Relaxed structures from a DFT study of these cases:
- tetrakis(dimethylamido)hafnium adsorbed on a full inhibitor layer of trimethoxy(propyl)silane (bound by Si(nPr)(OMe)3 + H* → SiC5H13O2* + CH4O; 2.0 per nm²) on amorphous TiO2 with 4.1 OH per nm²
- the reaction O-H* + Hf(NMe2)4 → O-Hf(NMe2)3* + HNMe2 (Hf(NMe2)4 = tetrakis(dimethylamido)hafnium) at a full inhibitor layer of trimethoxy(propyl)silane (bound by Si(nPr)(OMe)3 + H* → SiC5H13O2* + CH4O; 2.0 per nm²) on amorphous TiO2 with 4.1 OH per nm²
- the reaction O-[C5H13O2Si]* + Hf(NMe2)4 → O-Hf(NMe2)3* + [C5H13O2Si]NMe2 (Hf(NMe2)4 = tetrakis(dimethylamido)hafnium) at a full inhibitor layer of trimethoxy(propyl)silane (bound by Si(nPr)(OMe)3 + H* → SiC5H13O2* + CH4O; 2.0 per nm²) on amorphous TiO2 with 4.1 OH per nm²
- tetrakis(dimethylamido)hafnium adsorbed on a full inhibitor layer of trimethoxy(propyl)silane (bound by Si(nPr)(OMe)3 + H* → SiC5H13O2* + CH4O; 2.0 per nm²), less one molecule per cell, on amorphous TiO2 with 4.1 OH per nm²
- the reaction O-H* + Hf(NMe2)4 → O-Hf(NMe2)3* + HNMe2 (Hf(NMe2)4 = tetrakis(dimethylamido)hafnium) at a full inhibitor layer of trimethoxy(propyl)silane (bound by Si(nPr)(OMe)3 + H* → SiC5H13O2* + CH4O; 2.0 per nm²), less one molecule per cell, on amorphous TiO2 with 4.1 OH per nm²
- the reaction O-[C5H13O2Si]* + Hf(NMe2)4 → O-Hf(NMe2)3* + [C5H13O2Si]NMe2* (Hf(NMe2)4 = tetrakis(dimethylamido)hafnium) at a full inhibitor layer of trimethoxy(propyl)silane (bound by Si(nPr)(OMe)3 + H* → SiC5H13O2* + CH4O; 2.0 per nm²), less one molecule per cell, on amorphous TiO2 with 4.1 OH per nm²

They can include metastable forms and reference structures, such as a clean host or a free molecule. Learned potentials proposed many of the starting structures, and made any amorphous part.

A slab (C23H66HfN4O81Si3Ti36), relaxed in r2SCAN+rVV10 with the first 47 atoms held:
214
Lattice="13 0 0 -6.5 11.2583 0 0 0 32.5" pbc="T T F"
O 7.145 3.862 6
O -3.152 5.491 6.403
O 4.19 3.112 6.476
O 3.922 0.177 6.751
Ti 8.773 4.061 6.781
O -2.293 8.465 6.923
O 9.6 2.466 7.042
Ti 5.65 3.967 7.07
Ti -2.344 6.75 7.476
Ti 3.905 1.723 7.724
O 5.365 5.664 7.66
Ti -2.189 10.043 7.885
O -0.652 6.258 7.987
Ti 9.406 1.253 8.396
O 8.118 4.448 8.43
O 4.618 8.38 8.356
O 4.009 11.092 8.418
O 5.609 2.754 8.466
O 7.615 0.843 8.588
O 2.293 1.978 8.579
O -0.467 9.516 8.633
O -3.709 9.711 8.83
Ti 5.281 6.845 9.042
O 4.681 0.531 9.054
O -3.212 6.684 9.059
O 7.301 7.459 9.077
O 1.489 4.777 9.332
O 6.505 10.214 9.358
Ti 4.756 9.804 9.48
Ti 6.247 1.338 9.596
Ti 8.244 5.801 9.605
Ti 0.101 5.889 9.558
Ti -5.105 9.102 9.731
O 9.809 2.031 9.945
O 3.756 6.204 9.909
Ti 1.299 1.832 10.098
Ti 0.307 9.35 10.187
O 2.165 9.78 10.227
O -0.526 1.768 10.281
O 6.402 5.481 10.282
O 0.693 7.411 10.531
Ti 2.87 4.807 10.566
O -1.097 5.112 10.661
O 4.293 3.589 10.766
O 5.373 8.192 10.752
O -0.17 11.157 10.923
O 1.778 0.325 10.963
O 6.781 2.571 11.055
Ti 10.988 1.416 11.201
O 8.896 5.047 11.159
O 1.809 3.082 11.339
O -1.39 8.985 11.285
O 4.386 10.708 11.294
Ti 5.812 4.255 11.44
O -4.37 8.748 11.409
Ti -2.453 4.949 11.833
Ti 2.651 10.132 11.965
O 10.69 3.057 12.136
O 1.982 5.524 12.101
O 8.758 0.714 12.15
Ti 1.519 7.295 12.293
Ti -2.852 8.566 12.337
O 4.729 5.613 12.389
Ti 5.091 7.532 12.384
O 3.125 8.14 12.359
O 0.918 9.349 12.419
O -2.441 6.763 12.532
Ti -0.768 10.418 12.61
Ti 2.105 0.019 12.717
Ti 7.435 1.839 12.671
O -2.715 10.577 12.762
O 6.829 7.049 13.001
O 11.88 1.182 13.077
Ti 1.868 3.341 13.206
O 6.35 3.856 13.299
O 6.24 0.736 13.464
O -5.701 10.279 13.466
O 2.09 1.584 13.571
O 5.374 8.91 13.631
O -2.179 4.756 13.775
O 0.444 6.841 13.814
Ti -1.459 2.983 13.863
H 0.181 5.909 13.897
O 0.266 3.654 13.95
O -1.149 9.158 13.995
Ti 5.328 10.798 13.953
O 8.38 2.566 14.108
O -3.795 8.158 14.07
Ti 7.287 8.366 14.118
O 3.465 10.548 14.115
O 3.283 3.92 14.194
Ti 4.766 4.926 14.19
Ti -2.918 6.426 14.428
O 4.233 6.59 14.738
H 7.096 0.31 14.973
Ti 7.5 4.127 15.036
O 8.576 5.555 15.017
Ti -0.326 8.211 15.243
O 1.483 8.74 15.208
O 10.753 2.439 15.363
O 7.829 0.28 15.615
O 5.908 4.703 15.644
O -1.621 6.851 15.558
O 5.896 11.239 15.61
Ti 9.052 1.812 15.776
H 1.76 2.075 15.772
O 6.705 7.84 15.753
Ti 2.653 9.948 15.772
O -4.766 10.262 16.077
H -2.711 10.511 16.126
Ti 4.977 7.443 16.181
H 1.62 4.509 16.366
O 4.08 8.987 16.378
O 8.124 3.124 16.52
H -3.312 8.929 16.648
Si 0.666 0.106 16.654
H -0.413 2.985 16.72
C -3.501 10.002 16.681
O 9.864 0.383 16.838
C 1.391 1.802 16.762
O -0.615 9.122 16.816
H 10.834 0.381 16.858
C 0.496 2.913 17.322
H 4.142 3.743 17.321
C 1.189 4.272 17.344
H 2.29 1.702 17.385
H 6.215 0.764 17.545
H 7.563 6.278 17.542
H 0.483 5.067 17.598
H -3.476 10.33 17.727
O 4.783 6.576 17.757
O 1.753 9.619 17.803
H 5.767 3.277 17.853
H -3.011 5.947 17.944
H 2.002 4.296 18.076
H 7.158 8.957 18.1
Si 0.1 9.735 18.126
O 6.639 10.98 18.147
C 4.734 3.42 18.181
H 0.166 2.645 18.331
H 7.858 4.742 18.319
C 6.114 0.219 18.49
H 4.343 2.471 18.547
C 7.888 5.823 18.483
H 10.866 2.911 18.585
H 5.045 0.227 18.737
H -0.924 7 18.686
C 6.651 9.688 18.738
C 9.325 6.249 18.759
H 3.242 8.564 18.783
H -3.601 7.336 18.865
H 5.627 9.351 18.916
C 2.675 9.486 18.908
H 3.351 10.341 18.91
H 0.827 7.055 19.006
O 4.647 4.359 19.242
Si 5.128 5.919 19.218
H 7.98 0.803 19.434
C -0.154 7.389 19.358
O -0.22 8.81 19.431
H 10.428 1.457 19.492
H 6.727 2.013 19.521
H 2.77 0.616 19.564
C 6.904 0.936 19.598
H 1.896 2.156 19.649
C 10.664 2.519 19.595
H -0.625 4.55 19.615
C 6.918 6.198 19.608
H -3.3 5.801 19.683
H 7.17 9.757 19.698
H 2.12 9.447 19.846
H 7.032 7.259 19.866
H 9.76 3.036 19.961
H 2.418 5.722 20.1
C 2.392 1.393 20.251
O 4.268 6.65 20.399
H -0.321 6.991 20.358
N -1.204 2.711 20.476
H 7.164 5.648 20.524
C -0.853 4.109 20.597
H 3.27 1.856 20.73
C 3.002 6.226 20.875
C 6.52 0.472 20.998
H -1.667 4.706 21.04
H 0.213 10.665 21.141
H 5.452 0.631 21.17
N 1.48 0.844 21.22
H 0.031 4.24 21.231
H 2.451 7.104 21.22
H 4.378 9.054 21.212
H 2.77 11.019 21.411
H -4.007 10.261 21.525
H 3.126 5.535 21.714
H 7.067 1.026 21.763
Hf -0.42 1.32 21.752
H 6.022 9.277 21.805
N 4.827 10.995 21.937
C 4.981 9.56 21.977
C -4.382 11.132 22.087
C 9.957 0.146 22.178
H 9.864 1.241 22.16
H 2.972 0.306 22.631
H -5.087 10.756 22.839
H 1.625 3.091 23.036
H 4.679 9.147 22.952
H 3.085 11.061 23.156
N -0.212 2.222 23.574
C 0.916 3.08 23.87
H 0.604 4.12 24.059
H 11.036 1.483 24.465
C -1.118 2.135 24.697
H 1.463 2.74 24.763
H -1.521 3.121 24.976
H -0.621 1.725 25.59

A slab (C23H66HfN4O81Si3Ti36), relaxed in r2SCAN+rVV10 with the first 47 atoms held:
214
Lattice="13 0 0 -6.5 11.2583 0 0 0 32.5" pbc="T T F"
O 7.145 3.862 6
O -3.152 5.491 6.403
O 4.19 3.112 6.476
O 3.922 0.177 6.751
Ti 8.773 4.061 6.781
O -2.293 8.465 6.923
O 9.6 2.466 7.042
Ti 5.65 3.967 7.07
Ti -2.344 6.75 7.476
Ti 3.905 1.723 7.724
O 5.365 5.664 7.66
Ti -2.189 10.043 7.885
O -0.652 6.258 7.987
Ti 9.406 1.253 8.396
O 8.118 4.448 8.43
O 4.618 8.38 8.356
O 4.009 11.092 8.418
O 5.609 2.754 8.466
O 7.615 0.843 8.588
O 2.293 1.978 8.579
O -0.467 9.516 8.633
O -3.709 9.711 8.83
Ti 5.281 6.845 9.042
O 4.681 0.531 9.054
O -3.212 6.684 9.059
O 7.301 7.459 9.077
O 1.489 4.777 9.332
O 6.505 10.214 9.358
Ti 4.756 9.804 9.48
Ti 6.247 1.338 9.596
Ti 8.244 5.801 9.605
Ti 0.101 5.889 9.558
Ti -5.105 9.102 9.731
O 9.809 2.031 9.945
O 3.756 6.204 9.909
Ti 1.299 1.832 10.098
Ti 0.307 9.35 10.187
O 2.165 9.78 10.227
O -0.526 1.768 10.281
O 6.402 5.481 10.282
O 0.693 7.411 10.531
Ti 2.87 4.807 10.566
O -1.097 5.112 10.661
O 4.293 3.589 10.766
O 5.373 8.192 10.752
O -0.17 11.157 10.923
O 1.778 0.325 10.963
O 6.783 2.569 11.053
Ti 10.988 1.417 11.204
O 8.898 5.045 11.158
O 1.812 3.078 11.344
O -1.394 8.986 11.275
O 4.386 10.709 11.297
Ti 5.814 4.251 11.436
O -4.368 8.747 11.408
Ti -2.453 4.948 11.834
Ti 2.648 10.132 11.967
O 8.754 0.716 12.144
O 10.692 3.057 12.139
O 1.981 5.527 12.099
Ti 1.512 7.293 12.296
Ti -2.848 8.567 12.336
O 4.727 5.602 12.386
Ti 5.082 7.523 12.378
O 3.118 8.137 12.356
O 0.912 9.354 12.416
O -2.441 6.761 12.532
Ti -0.772 10.425 12.601
Ti 2.097 0.019 12.719
Ti 7.436 1.839 12.671
O -2.719 10.586 12.758
O 6.823 7.043 12.995
O 11.874 1.18 13.09
Ti 1.867 3.332 13.21
O 6.357 3.848 13.296
O -5.721 10.274 13.44
O 6.239 0.737 13.464
O 2.071 1.576 13.589
O 5.36 8.899 13.625
O -2.184 4.755 13.781
O 0.427 6.839 13.81
Ti -1.461 2.983 13.871
O 0.262 3.661 13.949
H 0.164 5.907 13.891
Ti 5.314 10.782 13.944
O -1.174 9.144 13.97
O 8.392 2.562 14.106
O -3.801 8.155 14.066
Ti 7.284 8.366 14.103
O 3.449 10.545 14.099
O 3.285 3.91 14.194
Ti 4.766 4.916 14.184
Ti -2.921 6.428 14.429
O 4.228 6.577 14.726
H 7.08 0.315 14.992
Ti 7.505 4.125 15.03
O 8.575 5.556 15.019
Ti -0.345 8.225 15.234
O 1.464 8.741 15.178
O 10.766 2.432 15.378
O 7.821 0.281 15.624
O 5.916 4.71 15.635
O -1.634 6.867 15.568
O 5.87 11.163 15.622
O 6.703 7.851 15.741
Ti 9.056 1.807 15.773
H 1.315 2.201 15.756
Ti 2.635 9.94 15.758
O -4.737 10.289 16.006
H -2.677 10.46 15.952
Ti 4.979 7.435 16.162
O 4.057 8.965 16.345
O 8.123 3.117 16.516
Si 0.657 0.056 16.644
C -3.459 10.053 16.595
H 1.012 4.57 16.68
H -3.304 8.977 16.688
O 9.865 0.37 16.831
H 10.836 0.36 16.814
C 1.241 1.803 16.769
O -0.623 9.188 16.782
H 2.271 1.789 17.148
H -0.645 2.732 17.232
H 3.98 3.827 17.25
C 0.373 2.723 17.632
H 7.608 6.472 17.605
H -3.38 10.508 17.588
H 6.293 0.856 17.748
H 5.622 3.344 17.708
C 0.897 4.153 17.686
O 4.784 6.585 17.747
O 1.756 9.57 17.769
H -3.018 5.86 17.979
C 4.601 3.469 18.074
H 7.746 4.807 18.105
Si 0.109 9.733 18.113
H 1.871 4.2 18.18
H 0.207 4.795 18.239
O 6.714 10.879 18.15
H 7.331 8.888 18.254
H 4.228 2.501 18.409
H 5.577 9.159 18.387
C 7.864 5.835 18.457
H -0.912 6.985 18.548
C 6.237 0.207 18.628
H 0.304 2.321 18.646
H 3.196 8.426 18.724
C 6.561 9.556 18.651
C 9.323 6.065 18.828
H 0.841 7.047 18.859
C 2.683 9.377 18.861
H 3.404 10.193 18.855
H 5.205 0.259 18.996
H 11.064 2.382 19.118
H -3.508 7.101 19.142
H 2.659 1.207 19.23
O 4.544 4.359 19.178
Si 5.097 5.896 19.2
C -0.143 7.349 19.235
H 8.236 0.594 19.349
H 7.194 2.823 19.263
O -0.226 8.764 19.383
C 6.894 6.095 19.612
C 7.209 0.706 19.712
H 11.259 0.724 19.671
H 9.628 5.416 19.655
H 6.639 9.599 19.74
H 2.141 9.37 19.807
H -3.779 10.097 19.894
C 11.013 1.739 20.008
H 7.031 7.114 20
C 6.99 2.16 20.106
H 2.397 5.744 20.106
H -0.296 6.892 20.214
C 2.552 1.463 20.296
H 9.966 1.741 20.35
H 5.962 2.342 20.428
H 2.01 2.413 20.351
O 4.266 6.636 20.395
H -1.044 4.214 20.478
H 7.12 5.43 20.455
H 7.121 0.066 20.596
H 3.565 1.639 20.694
H 7.654 2.449 20.925
C 2.992 6.238 20.878
C -3.904 10.432 20.938
N 1.865 0.417 21.016
N -1.074 2.18 21.045
H 2.461 7.128 21.223
H 4.243 8.996 21.269
C -1.255 3.579 21.354
H -2.893 10.526 21.365
H 3.722 10.693 21.365
H -4.421 9.633 21.475
H 10.711 3.801 21.666
H 3.108 5.548 21.717
Hf 0.085 0.763 21.95
C 4.227 9.891 21.908
H -0.587 3.882 22.163
N 5.561 10.293 22.296
H 6.354 8.337 22.539
H 3.609 9.65 22.788
C 6.211 9.275 23.099
H 2.689 1.872 23.387
H 7.197 9.615 23.438
N 0.647 1.566 23.728
H 5.625 9.034 23.999
C 1.953 1.986 24.184
H 11.668 1.352 24.413
H 1.95 3.041 24.499
C -0.354 1.689 24.77
H 2.293 1.395 25.049
H -0.465 2.732 25.104
H -0.101 1.087 25.656

A slab (C23H66HfN4O81Si3Ti36), relaxed in r2SCAN+rVV10 with the first 47 atoms held:
214
Lattice="13 0 0 -6.5 11.2583 0 0 0 32.5" pbc="T T F"
O 7.145 3.862 6
O -3.152 5.491 6.403
O 4.19 3.112 6.476
O 3.922 0.177 6.751
Ti 8.773 4.061 6.781
O -2.293 8.465 6.923
O 9.6 2.466 7.042
Ti 5.65 3.967 7.07
Ti -2.344 6.75 7.476
Ti 3.905 1.723 7.724
O 5.365 5.664 7.66
Ti -2.189 10.043 7.885
O -0.652 6.258 7.987
Ti 9.406 1.253 8.396
O 8.118 4.448 8.43
O 4.618 8.38 8.356
O 4.009 11.092 8.418
O 5.609 2.754 8.466
O 7.615 0.843 8.588
O 2.293 1.978 8.579
O -0.467 9.516 8.633
O -3.709 9.711 8.83
Ti 5.281 6.845 9.042
O 4.681 0.531 9.054
O -3.212 6.684 9.059
O 7.301 7.459 9.077
O 1.489 4.777 9.332
O 6.505 10.214 9.358
Ti 4.756 9.804 9.48
Ti 6.247 1.338 9.596
Ti 8.244 5.801 9.605
Ti 0.101 5.889 9.558
Ti -5.105 9.102 9.731
O 9.809 2.031 9.945
O 3.756 6.204 9.909
Ti 1.299 1.832 10.098
Ti 0.307 9.35 10.187
O 2.165 9.78 10.227
O -0.526 1.768 10.281
O 6.402 5.481 10.282
O 0.693 7.411 10.531
Ti 2.87 4.807 10.566
O -1.097 5.112 10.661
O 4.293 3.589 10.766
O 5.373 8.192 10.752
O -0.17 11.157 10.923
O 1.778 0.325 10.963
O 6.782 2.574 11.057
Ti 10.989 1.416 11.2
O 8.894 5.047 11.159
O 1.813 3.079 11.339
O -1.38 8.984 11.302
O 4.388 10.708 11.298
Ti 5.81 4.258 11.442
O -4.376 8.726 11.404
Ti -2.457 4.949 11.83
Ti 2.651 10.136 11.967
O 10.688 3.059 12.128
O 1.978 5.521 12.102
O 8.758 0.715 12.151
Ti 1.52 7.297 12.292
Ti -2.861 8.562 12.328
O 4.724 5.607 12.387
Ti 5.089 7.522 12.38
O 3.125 8.137 12.359
O 0.923 9.348 12.423
O -2.438 6.762 12.531
Ti -0.764 10.411 12.622
Ti 2.114 0.042 12.723
Ti 7.434 1.84 12.67
O -2.716 10.565 12.768
O 6.833 7.047 12.979
O 11.88 1.186 13.077
Ti 1.868 3.358 13.203
O 6.345 3.862 13.305
O -5.701 10.289 13.433
O 6.237 0.743 13.46
O 2.089 1.601 13.588
O 5.38 8.91 13.623
O -2.199 4.752 13.773
O 0.442 6.845 13.814
Ti -1.46 2.986 13.855
O 0.258 3.674 13.931
H 0.17 5.914 13.885
Ti 5.325 10.796 13.942
O 8.375 2.569 14.112
O -3.779 8.172 14.061
Ti 7.305 8.381 14.071
O -1.107 9.207 14.055
O 3.466 10.55 14.104
O 3.269 3.944 14.206
Ti 4.773 4.916 14.197
Ti -2.928 6.421 14.426
O 4.28 6.601 14.726
H 7.099 0.31 14.974
O 8.553 5.566 15.015
Ti 7.496 4.123 15.056
O 1.498 8.725 15.222
Ti -0.309 8.193 15.269
O 10.762 2.441 15.357
O -1.628 6.843 15.546
O 7.836 0.279 15.613
O 5.905 11.222 15.601
O 5.889 4.658 15.664
O 6.758 7.894 15.726
Ti 9.059 1.816 15.77
H 1.423 2.254 15.801
Ti 2.658 9.95 15.77
H -2.651 10.29 15.802
O -4.695 10.378 16.003
Ti 5.029 7.489 16.141
H 0.75 4.561 16.379
O 4.102 9.008 16.362
O 8.152 3.134 16.526
Si 0.677 0.117 16.641
C -3.411 10.114 16.563
O 9.892 0.392 16.816
H 10.862 0.384 16.796
C 1.23 1.874 16.806
O -0.573 9.012 16.894
H -3.357 9.068 16.875
H -0.753 2.657 17.114
H 2.207 1.875 17.308
H 3.883 3.977 17.318
H 6 0.63 17.383
C 0.608 4.275 17.425
H -3.205 10.753 17.428
C 0.246 2.797 17.536
H 7.803 6.545 17.633
O 4.911 6.624 17.721
H -0.191 4.901 17.832
O 1.801 9.639 17.803
H 4.556 2.48 17.992
H 1.529 4.512 17.964
H 7.294 8.914 18.02
H -2.792 6.305 18.147
O 6.692 10.912 18.126
C 4.231 3.494 18.236
Si 0.149 9.722 18.152
H 8.114 4.95 18.271
C 6.111 0.217 18.392
C 8.093 6.009 18.543
H 0.171 2.501 18.588
C 6.729 9.597 18.661
H 5.11 0.213 18.839
O 5.33 4.185 18.806
H -0.452 6.971 18.786
H 3.214 8.534 18.847
H 5.712 9.212 18.776
H 3.502 10.297 18.779
H 8.085 0.954 18.904
H 3.397 3.436 18.946
C 2.749 9.52 18.89
H 6.823 2.159 19.019
H 10.787 2.56 18.959
C -3.51 6.457 18.958
Si 5.324 5.798 19.06
C 7.048 1.109 19.224
H -3.494 7.521 19.219
O -0.107 8.886 19.528
H 1.94 1.518 19.618
C 7.032 6.229 19.632
H 1.131 7.205 19.576
C 0.069 7.472 19.606
H 7.198 9.647 19.647
H -3.811 11.172 19.582
H 10.42 1.072 19.843
H -3.159 5.898 19.83
H 2.231 9.64 19.843
C 10.622 2.139 19.963
H 7.041 7.274 19.966
H -0.725 4.258 20.065
O 4.132 6.194 20.123
C 2.412 0.755 20.238
H 9.711 2.617 20.363
H 7.275 5.629 20.518
H 3.349 1.167 20.647
H -0.356 7.132 20.551
C 6.919 0.85 20.72
N -1.238 2.351 20.832
C -0.971 3.764 21.017
H 0.598 11.059 20.968
H 5.909 1.092 21.062
H 4.487 8.664 21.241
N 1.514 0.336 21.281
H 7.621 1.46 21.291
H 4.282 4.497 21.334
H -1.845 4.29 21.436
C 4.009 5.558 21.386
H 6.182 8.958 21.649
H -4.214 9.632 21.558
H -0.132 3.912 21.703
H 2.97 5.636 21.711
Hf -0.318 0.9 21.934
H 2.803 10.387 21.883
C 5.155 9.149 21.97
H 4.645 6.049 22.13
C -4.415 10.558 22.12
N 4.904 10.568 22.074
C 3.56 10.834 22.545
H 9.857 0.652 22.571
H -3.468 10.877 22.58
H 5.006 8.637 22.934
H -5.1 10.298 22.942
H 3.385 10.435 23.557
N 0.004 1.784 23.746
H 2.094 1.637 23.81
H 10.946 2.147 23.997
C 1.264 1.999 24.42
C -1.108 2.278 24.531
H 1.437 3.069 24.621
H -1.003 3.353 24.747
H 1.305 1.481 25.392
H 11.802 1.758 25.498

A slab (C15H42O81Si3Ti36), relaxed in r2SCAN+rVV10 with the first 47 atoms held:
177
Lattice="13 0 0 -6.5 11.2583 0 0 0 30" pbc="T T F"
O 7.145 3.862 6
O -3.152 5.491 6.403
O 4.19 3.112 6.476
O 3.922 0.177 6.751
Ti 8.773 4.061 6.781
O -2.293 8.465 6.923
O 9.6 2.466 7.042
Ti 5.65 3.967 7.07
Ti -2.344 6.75 7.475
Ti 3.905 1.723 7.724
O 5.365 5.664 7.66
Ti -2.189 10.043 7.885
O -0.652 6.258 7.987
Ti 9.406 1.253 8.396
O 8.118 4.448 8.43
O 4.618 8.38 8.356
O 4.009 11.092 8.418
O 5.609 2.754 8.466
O 7.615 0.843 8.588
O 2.293 1.978 8.579
O -0.467 9.516 8.633
O -3.709 9.711 8.83
Ti 5.281 6.845 9.042
O 4.681 0.531 9.054
O -3.212 6.684 9.059
O 7.301 7.459 9.077
O 1.489 4.777 9.332
O 6.505 10.214 9.357
Ti 4.756 9.804 9.48
Ti 6.247 1.338 9.596
Ti 8.244 5.801 9.605
Ti 0.101 5.889 9.558
Ti -5.105 9.102 9.731
O 9.809 2.031 9.945
O 3.756 6.204 9.909
Ti 1.299 1.832 10.098
Ti 0.307 9.35 10.187
O 2.165 9.78 10.227
O -0.526 1.768 10.281
O 6.402 5.481 10.282
O 0.693 7.411 10.531
Ti 2.87 4.807 10.566
O -1.097 5.112 10.661
O 4.293 3.589 10.766
O 5.373 8.192 10.752
O -0.17 11.157 10.923
O 1.778 0.325 10.963
O 6.783 2.572 11.054
Ti 10.988 1.416 11.202
O 8.893 5.045 11.159
O 1.817 3.076 11.344
O -1.389 8.989 11.284
O 4.39 10.706 11.301
Ti 5.811 4.256 11.441
O -4.37 8.732 11.404
Ti -2.458 4.951 11.83
Ti 2.647 10.131 11.968
O 8.756 0.715 12.144
O 10.69 3.06 12.128
O 1.979 5.524 12.099
Ti 1.511 7.293 12.293
Ti -2.852 8.569 12.331
O 4.721 5.594 12.396
Ti 5.079 7.511 12.371
O 3.119 8.132 12.357
O 0.916 9.352 12.42
O -2.44 6.765 12.531
Ti -0.772 10.425 12.61
Ti 2.098 0.039 12.726
Ti 7.441 1.844 12.668
O -2.722 10.587 12.757
O 6.827 7.035 12.974
O 11.874 1.185 13.083
Ti 1.864 3.346 13.21
O 6.359 3.852 13.299
O -5.723 10.273 13.409
O 6.241 0.745 13.461
O 2.045 1.591 13.608
O 5.362 8.89 13.614
O -2.213 4.752 13.776
O 0.435 6.841 13.813
Ti -1.46 2.991 13.855
O 0.251 3.701 13.915
H 0.175 5.907 13.89
Ti 5.312 10.777 13.922
O -1.151 9.171 13.998
O 8.405 2.571 14.098
O -3.792 8.17 14.06
Ti 7.293 8.369 14.061
O 3.453 10.533 14.09
O 3.276 3.921 14.204
Ti 4.775 4.899 14.204
Ti -2.934 6.428 14.423
O 4.277 6.573 14.75
H 7.106 0.324 14.963
Ti 7.508 4.117 15.043
O 8.548 5.572 15.011
Ti -0.339 8.213 15.245
O 1.471 8.737 15.207
O 10.796 2.443 15.374
O 7.843 0.29 15.601
O -1.636 6.854 15.551
O 5.873 11.15 15.6
O 5.901 4.629 15.663
O 6.742 7.909 15.723
Ti 9.082 1.814 15.757
H 0.924 2.376 15.798
Ti 2.641 9.946 15.763
O -4.667 10.466 15.949
H -2.61 10.601 15.964
Ti 5.022 7.478 16.158
O 4.06 8.977 16.37
O 8.17 3.126 16.512
Si 0.653 0.122 16.618
C -3.416 10.197 16.578
H 10.869 0.348 16.75
H -0.076 4.517 16.674
H -3.283 9.117 16.659
O 9.899 0.378 16.799
C 1.029 1.923 16.786
O -0.615 9.115 16.822
H 2.088 2.045 17.048
H 5.979 0.74 17.315
H 3.715 4.283 17.399
H 4.65 2.789 17.538
H 7.796 6.531 17.528
H -0.906 2.389 17.649
H -3.361 10.636 17.58
C 0.257 4.185 17.662
O 4.912 6.608 17.735
C 0.142 2.671 17.794
H 1.292 4.515 17.789
O 1.747 9.672 17.788
H -2.787 6.133 17.907
H 7.387 8.888 18.036
C 4.182 3.593 18.109
H 8.063 4.903 18.098
Si 0.09 9.821 18.093
O -6.225 10.883 18.12
C 6.098 0.33 18.324
H -0.358 4.696 18.406
C 8.107 5.951 18.403
H 5.726 9.166 18.606
C 6.748 9.555 18.621
H 5.104 0.358 18.787
H 8.094 1.049 18.771
H 0.403 2.356 18.808
H 3.407 3.168 18.756
C -3.456 6.315 18.753
H -0.835 7.109 18.773
H 3.222 8.616 18.788
H 6.841 2.257 18.945
O 5.169 4.231 18.898
C 2.675 9.553 18.893
H 3.366 10.393 18.86
H -3.371 7.372 19.024
C 7.071 1.205 19.132
Si 5.37 5.837 19.107
H 0.893 7.243 19.173
C -0.116 7.559 19.46
O -0.231 8.98 19.453
H -3.097 5.728 19.603
H 2.553 5.82 19.598
C 7.126 6.178 19.556
H 7.098 9.575 19.654
H 2.126 9.557 19.835
H 7.199 7.205 19.933
O 4.427 6.384 20.33
H 7.385 5.535 20.406
C 3.118 5.881 20.536
H -0.319 7.207 20.471
C 7.002 0.935 20.63
H 0.692 11.144 20.866
H 6.009 1.177 21.016
H 3.15 4.884 20.984
H 7.728 1.543 21.173
H 2.59 6.555 21.211
